Relaxed structures from a DFT study of the reaction O-H* + O-Zr(NEtMe)3* → (O)2Zr(NEtMe)2* + HNEtMe (later ligand exchange; following O-H* + Zr(NEtMe)4 → O-Zr(NEtMe)3* + HNEtMe; the grafted Zr is bonded to one O of the surface) on amorphous SiO2 with 4.1 OH per nm²

They can include metastable forms and reference structures, such as a clean host or a free molecule. Learned potentials proposed many of the starting structures, and made any amorphous part.

A slab (C6H26N2O60Si29Zr), relaxed in r2SCAN+rVV10 with the first 34 atoms held:
124
Lattice="12.0481 0 0 -0.1842 12.0409 0 0 0 27.5" pbc="T T F"
H 6.495 8.504 6
H 1.397 2.37 6.221
H 5.891 4.253 6.189
H 11.44 11.547 6.236
O 0.269 11.59 6.618
O 0.771 2.226 6.933
O 8.161 3.645 7.092
H 10.634 4.226 7.212
Si 6.606 3.958 7.436
Si 6.571 8.685 7.449
Si 0.771 0.764 7.654
O 7.192 10.182 7.744
H 2.94 4.14 7.884
Si 9.444 3.98 8.027
O 5.941 2.668 8.148
O 7.549 7.546 8.092
O 5.076 8.57 8.086
O 2.237 0.405 8.21
O 6.488 5.182 8.481
O 9.145 0.083 8.704
O 11.695 0.874 8.784
O 9.067 5.368 8.81
O 3.884 10.753 8.875
O 9.703 2.679 8.951
Si 7.654 6.183 8.968
Si 7.948 10.878 9
Si 3.326 0.06 9.346
Si 10.2 1.178 9.301
Si 4.285 9.267 9.312
O 8.806 9.659 9.647
O 2.968 8.441 9.835
O 6.863 11.426 10.101
O 5.329 9.28 10.562
O 2.308 11.819 10.685
Si 3.025 4.293 9.319
O 3.046 5.891 9.423
O 4.468 1.164 9.657
Si 5.361 2.513 9.665
O 4.387 3.748 9.99
O 1.816 3.58 10.131
O 7.323 6.413 10.537
Si 2.859 7.007 10.542
O 6.512 2.615 10.808
O 10.339 1.104 10.901
O 1.398 6.748 11.197
Si 9.173 9.487 11.235
O 11.721 3.295 11.489
Si 1.289 3.299 11.637
O 4.131 7.016 11.562
O 10.628 10.039 11.613
O 9.009 3.21 11.717
O 8.99 7.966 11.715
Si 7.083 11.502 11.709
Si 10.425 2.409 11.864
Si 4.957 8.388 11.904
O 7.95 0.871 12.049
Si 7.596 2.445 12.001
Si 7.655 7.077 11.967
Si 1.992 0.26 12.141
O 8.132 10.357 12.113
O 1.917 1.9 12.209
O 0.323 11.761 12.393
O 6.398 7.979 12.492
O 1.694 4.559 12.609
Si 1.16 6.108 12.67
O 5.828 11.348 12.72
O 3.97 9.237 12.853
Si 11.385 10.612 12.924
O 7.948 6.048 13.174
O 11.694 6.119 13.241
O 2.736 11.582 13.268
O 10.669 1.936 13.372
O 7.123 2.794 13.51
O 0.117 9.325 13.521
O 1.939 7.184 13.618
Si 3.343 10.235 13.96
O 10.419 11.362 14.019
Si 1.128 8.387 14.389
Si 5.911 11.304 14.372
Si 10.315 0.862 14.537
H 3.262 2.087 14.691
Si 8.27 6.453 14.73
H 8.007 10.563 14.652
O 8.73 1.016 14.842
Si 11.232 6.394 14.802
O 9.77 7.077 14.775
O 6.19 0.763 14.931
Si 7.347 1.89 14.869
H 3.074 4.535 14.881
O 2.267 9.429 14.88
O 7.102 10.313 14.874
O 4.539 10.684 14.935
H 7.081 8.36 15.106
O 7.177 7.433 15.37
O 0.203 7.537 15.428
H 2.08 1.082 15.548
C 2.719 1.964 15.637
O 11.21 4.99 15.593
O 8.327 5.103 15.65
O 11.202 1.354 15.775
N 1.912 3.139 15.926
C 2.662 4.396 15.89
H 9.251 4.9 15.877
H 7.474 3.741 16.061
H 1.958 5.224 16.056
O 7.215 2.802 16.177
Zr 11.976 3.175 16.242
H 3.457 1.764 16.42
H 4.561 3.744 16.731
H 4.262 5.474 16.848
C 3.789 4.492 16.912
H 9.752 3.238 17.418
H 3.41 4.359 17.927
N 11.69 3.271 18.224
C 10.242 3.234 18.412
H 10.068 1.098 18.657
H 9.9 4.158 18.902
H 8.632 2.007 19.156
C 9.723 2.008 19.15
H 1.471 3.485 19.189
C 0.413 3.407 19.436
H 0.122 4.308 19.994
H 0.289 2.546 20.104
H 10.068 1.996 20.185

A slab (C6H26N2O60Si29Zr), relaxed in r2SCAN+rVV10 with the first 34 atoms held:
124
Lattice="12.0481 0 0 -0.1842 12.0409 0 0 0 27.5" pbc="T T F"
H 6.495 8.504 6
H 1.397 2.37 6.221
H 5.891 4.253 6.189
H 11.44 11.547 6.236
O 0.269 11.59 6.618
O 0.771 2.226 6.933
O 8.161 3.645 7.092
H 10.634 4.226 7.212
Si 6.606 3.958 7.436
Si 6.571 8.685 7.449
Si 0.771 0.764 7.654
O 7.192 10.182 7.744
H 2.94 4.14 7.884
Si 9.444 3.98 8.027
O 5.941 2.668 8.148
O 7.549 7.546 8.092
O 5.076 8.57 8.086
O 2.237 0.405 8.21
O 6.488 5.182 8.481
O 9.145 0.083 8.704
O 11.695 0.874 8.784
O 9.067 5.368 8.81
O 3.884 10.753 8.875
O 9.703 2.679 8.951
Si 7.654 6.183 8.968
Si 7.948 10.878 9
Si 3.326 0.06 9.346
Si 10.2 1.178 9.301
Si 4.285 9.267 9.312
O 8.806 9.659 9.647
O 2.968 8.441 9.835
O 6.863 11.426 10.101
O 5.329 9.28 10.562
O 2.308 11.819 10.685
Si 3.024 4.295 9.317
O 3.044 5.892 9.424
O 4.467 1.164 9.657
Si 5.358 2.514 9.664
O 4.384 3.747 9.99
O 1.812 3.579 10.12
O 7.327 6.412 10.54
Si 2.857 7.008 10.544
O 6.51 2.617 10.806
O 10.335 1.101 10.9
O 1.395 6.747 11.197
Si 9.172 9.491 11.238
O 11.716 3.294 11.478
Si 1.284 3.3 11.625
O 4.128 7.018 11.564
O 10.623 10.046 11.626
O 9.007 3.211 11.712
O 8.989 7.97 11.718
Si 7.08 11.504 11.708
Si 10.422 2.409 11.858
Si 4.955 8.389 11.905
Si 7.594 2.448 11.997
Si 7.656 7.077 11.971
Si 1.993 0.261 12.142
O 7.944 0.874 12.051
O 8.128 10.36 12.114
O 1.913 1.901 12.2
O 0.327 11.758 12.398
O 6.395 7.976 12.493
O 1.691 4.555 12.601
Si 1.16 6.105 12.671
O 5.824 11.347 12.718
O 3.967 9.244 12.848
Si 11.384 10.616 12.937
O 7.956 6.054 13.181
O 11.7 6.104 13.255
O 2.739 11.595 13.274
O 10.669 1.932 13.362
O 7.12 2.803 13.505
O 0.109 9.324 13.535
O 1.938 7.186 13.615
Si 3.342 10.24 13.959
O 10.429 11.374 14.039
H 3.888 3.229 14.108
Si 1.129 8.386 14.393
Si 5.909 11.309 14.37
Si 10.309 0.879 14.537
H 1.632 2.597 14.738
Si 8.281 6.457 14.736
H 8.01 10.593 14.665
O 8.721 1.021 14.835
Si 11.254 6.378 14.821
O 9.789 7.056 14.796
O 6.18 0.771 14.922
Si 7.337 1.897 14.862
O 2.268 9.432 14.878
O 7.107 10.328 14.876
O 4.542 10.68 14.935
H 3.194 4.591 15
C 3.524 3.554 15.085
H 7.105 8.379 15.096
O 0.217 7.532 15.438
O 7.202 7.455 15.371
C 2.384 2.652 15.545
O 11.245 4.981 15.62
H 2.759 1.624 15.671
O 8.311 5.109 15.664
O 11.174 1.401 15.783
H 4.362 3.509 15.781
H 9.221 4.911 15.937
H 7.465 3.742 16.065
O 7.207 2.803 16.174
Zr 11.767 3.184 16.513
N 1.715 3.093 16.768
H 8.983 1.601 17.79
H 3.316 3.999 17.822
C 2.585 3.189 17.921
H 3.143 2.254 18.07
H 0.075 5.2 18.187
H 10.405 0.738 18.4
N 10.991 3.418 18.352
C 9.589 1.408 18.677
H 1.995 3.375 18.819
C 11.445 4.694 18.888
H 10.606 5.376 19.074
C 10.116 2.703 19.264
H 8.961 0.897 19.407
H 9.274 3.357 19.536
H -0.05 4.559 19.826
H 10.663 2.5 20.197

A slab (C6H26N2O60Si29Zr), relaxed in r2SCAN+rVV10 with the first 34 atoms held:
124
Lattice="12.0481 0 0 -0.1842 12.0409 0 0 0 27.5" pbc="T T F"
H 6.495 8.504 6
H 1.397 2.37 6.221
H 5.891 4.253 6.189
H 11.44 11.547 6.236
O 0.269 11.59 6.618
O 0.771 2.226 6.933
O 8.161 3.645 7.092
H 10.634 4.226 7.212
Si 6.606 3.958 7.436
Si 6.571 8.685 7.449
Si 0.771 0.764 7.654
O 7.192 10.182 7.744
H 2.94 4.14 7.884
Si 9.444 3.98 8.027
O 5.941 2.668 8.148
O 7.549 7.546 8.092
O 5.076 8.57 8.086
O 2.237 0.405 8.21
O 6.488 5.182 8.481
O 9.145 0.083 8.704
O 11.695 0.874 8.784
O 9.067 5.368 8.81
O 3.884 10.753 8.875
O 9.703 2.679 8.951
Si 7.654 6.183 8.968
Si 7.948 10.878 9
Si 3.326 0.06 9.346
Si 10.2 1.178 9.301
Si 4.285 9.267 9.312
O 8.806 9.659 9.647
O 2.968 8.441 9.835
O 6.863 11.426 10.101
O 5.329 9.28 10.562
O 2.308 11.819 10.685
Si 3.025 4.295 9.318
O 3.048 5.892 9.423
O 4.468 1.164 9.657
Si 5.36 2.513 9.664
O 4.384 3.746 9.992
O 1.812 3.583 10.125
O 7.326 6.412 10.539
Si 2.86 7.008 10.543
O 6.512 2.618 10.806
O 10.337 1.101 10.901
O 1.399 6.746 11.196
Si 9.173 9.488 11.236
O 11.716 3.293 11.482
Si 1.284 3.301 11.629
O 4.13 7.018 11.564
O 10.629 10.039 11.612
O 9.008 3.21 11.718
O 8.989 7.968 11.718
Si 7.083 11.504 11.708
Si 10.423 2.407 11.862
Si 4.956 8.39 11.906
O 7.949 0.873 12.045
Si 7.594 2.447 11.998
Si 7.655 7.076 11.971
Si 1.993 0.262 12.141
O 8.133 10.359 12.113
O 1.914 1.902 12.204
O 0.326 11.76 12.394
O 6.396 7.978 12.493
O 1.687 4.556 12.607
Si 1.16 6.108 12.67
O 5.829 11.351 12.721
O 3.967 9.246 12.848
Si 11.388 10.609 12.923
O 7.952 6.051 13.18
O 11.695 6.12 13.243
O 2.739 11.596 13.274
O 10.669 1.927 13.367
O 7.118 2.796 13.507
O 0.119 9.321 13.518
O 1.941 7.184 13.617
Si 3.342 10.242 13.959
O 10.42 11.358 14.02
H 3.892 3.33 14.194
Si 1.132 8.387 14.389
Si 5.91 11.31 14.373
Si 10.303 0.857 14.528
Si 8.276 6.458 14.735
H 8.009 10.582 14.652
O 8.716 1.002 14.823
H 1.64 2.639 14.774
Si 11.248 6.392 14.808
O 9.78 7.066 14.788
O 6.176 0.77 14.932
Si 7.339 1.89 14.865
O 2.267 9.434 14.877
O 7.107 10.326 14.877
O 4.542 10.68 14.935
H 3.151 4.661 15.097
H 7.097 8.376 15.097
C 3.503 3.63 15.169
O 0.208 7.543 15.432
O 7.19 7.451 15.367
C 2.378 2.697 15.597
O 11.244 4.992 15.6
H 2.77 1.674 15.713
O 8.31 5.113 15.667
O 11.169 1.36 15.78
H 4.329 3.592 15.88
H 9.218 4.916 15.946
H 7.476 3.739 16.062
O 7.23 2.797 16.176
Zr 11.745 3.175 16.454
N 1.676 3.108 16.812
H 3.217 4.045 17.926
C 2.513 3.208 17.988
H 3.099 2.291 18.132
H 9.664 1.622 18.163
N 10.813 3.347 18.221
H 11.684 5.26 18.341
C 9.876 2.434 18.863
H 1.891 3.356 18.872
C 11.021 4.606 18.92
H 8.924 2.958 19.031
H 10.074 5.143 19.06
H 11.487 4.465 19.9
H 11.334 1.333 20.02
C 10.389 1.856 20.176
H 9.666 1.144 20.579
H 10.543 2.63 20.928
